Relaxed structures: Cmcm CaSO4(001) on Fd-3m Si(110)

4 cells of CaSO4(001) on 4 of Si(110), with [1-30] along [1-1-1]; the film is strained by +2.3% and −5.0% in the plane and +0.9% along its normal. The learned potential PET-MAD placed the film on the substrate, for up to three pairs of terminations. DFT then relaxed up to 6 Å on each side of the interface, with the rest of the substrate held and the rest of the film rigid, and the same atoms of each slab alone.

The strained slab of Cmcm CaSO4(001) alone (24 Ca, 96 O and 24 S atoms), relaxed in r2SCAN+rVV10:
144
Lattice="7.6806 5.431 0 -7.6806 5.431 0 0 0 33.6" pbc="T T F"
O 0.391 2.868 6.806
O -3.449 5.584 6.806
O 2.312 6.942 6.806
O -1.529 9.657 6.806
O -1.098 1.317 7.939
S -0.505 2.677 7.943
O -1.65 3.632 7.914
O -4.938 4.032 7.94
S 5.255 4.035 7.943
O 4.11 4.989 7.914
S -4.346 5.393 7.943
O 0.822 5.39 7.939
O -5.491 6.347 7.914
S 1.415 6.75 7.943
O 0.27 7.705 7.914
O -3.018 8.105 7.94
Ca 2.325 3.358 8.046
Ca -1.515 6.074 8.046
Ca 4.245 7.431 8.046
Ca 0.405 10.147 8.046
O 0.282 2.868 9.192
O -3.559 5.583 9.191
O 2.202 6.941 9.192
O -1.639 9.656 9.191
O 2.66 3.512 10.331
O -1.181 6.228 10.331
O 4.58 7.586 10.331
O 0.74 10.301 10.331
O -1.133 1.379 11.53
S -2.249 2.349 11.524
Ca 0.636 3.01 11.513
O -1.682 3.71 11.522
S 3.511 3.707 11.524
O -4.973 4.094 11.53
S -6.089 5.064 11.524
O 4.079 5.067 11.522
O 0.787 5.452 11.53
Ca -3.205 5.725 11.513
O -5.522 6.425 11.522
S -0.329 6.422 11.524
Ca 2.556 7.083 11.513
O 0.238 7.783 11.521
O -3.053 8.167 11.53
Ca -1.284 9.798 11.513
O 2.647 3.518 12.704
O -1.193 6.234 12.704
O 4.567 7.592 12.704
O 0.727 10.307 12.704
O 0.296 2.86 13.86
O -3.544 5.575 13.86
O 2.216 6.933 13.86
O -1.624 9.649 13.86
O -1.192 1.365 15.044
S -0.576 2.71 15.04
Ca 2.288 3.438 15.041
O -1.661 3.716 15.041
O -5.032 4.081 15.044
S 5.185 4.068 15.04
O 4.099 5.074 15.041
S -4.416 5.426 15.04
O 0.728 5.439 15.044
Ca -1.552 6.154 15.041
O -5.501 6.431 15.041
S 1.344 6.784 15.04
Ca 4.208 7.512 15.041
O 0.259 7.789 15.041
O -3.112 8.154 15.044
Ca 0.368 10.227 15.041
O 0.295 2.862 16.221
O -3.546 5.577 16.221
O 2.215 6.935 16.221
O -1.626 9.651 16.221
O 2.65 3.52 17.379
O -1.191 6.236 17.379
O 4.57 7.593 17.379
O 0.729 10.309 17.379
O -1.159 1.311 18.557
S -2.243 2.316 18.56
Ca 0.654 2.942 18.558
O -1.627 3.66 18.558
S 3.518 3.674 18.56
O -4.999 4.027 18.557
S -6.083 5.032 18.56
O 4.133 5.018 18.558
O 0.761 5.384 18.557
Ca -3.186 5.657 18.558
O -5.468 6.376 18.558
S -0.323 6.39 18.56
Ca 2.574 7.015 18.558
O 0.293 7.734 18.558
O -3.079 8.1 18.557
Ca -1.266 9.731 18.558
O 2.647 3.518 19.739
O -1.193 6.234 19.739
O 4.567 7.592 19.739
O 0.727 10.307 19.739
O 0.296 2.86 20.896
O -3.544 5.575 20.896
O 2.216 6.933 20.896
O -1.624 9.649 20.896
O -1.139 1.31 22.075
S -0.571 2.67 22.074
Ca 2.305 3.37 22.088
O -1.686 3.64 22.065
O -4.979 4.026 22.075
S 5.189 4.028 22.074
O 4.074 4.998 22.065
S -4.412 5.386 22.074
O 0.781 5.384 22.075
Ca -1.535 6.085 22.088
O -5.527 6.356 22.065
S 1.349 6.744 22.074
Ca 4.225 7.443 22.088
O 0.234 7.713 22.065
O -3.059 8.099 22.075
Ca 0.385 10.159 22.088
O 0.278 2.864 23.268
O -3.562 5.579 23.268
O 2.198 6.937 23.268
O -1.642 9.653 23.268
O 2.673 3.499 24.409
O -1.167 6.214 24.409
O 4.593 7.572 24.409
O 0.753 10.288 24.409
Ca 0.626 3.002 25.553
Ca -3.215 5.717 25.553
Ca 2.546 7.075 25.553
Ca -1.294 9.791 25.553
O -1.159 1.374 25.69
S -2.302 2.328 25.661
O -1.708 3.687 25.668
S 3.458 3.686 25.661
O -4.999 4.089 25.69
S -6.143 5.044 25.661
O 4.053 5.045 25.668
O 0.761 5.447 25.69
O -5.548 6.403 25.668
S -0.382 6.402 25.661
O 0.213 7.761 25.668
O -3.079 8.162 25.69
O 2.558 3.494 26.795
O -1.283 6.21 26.795
O 4.478 7.567 26.795
O 0.637 10.283 26.795
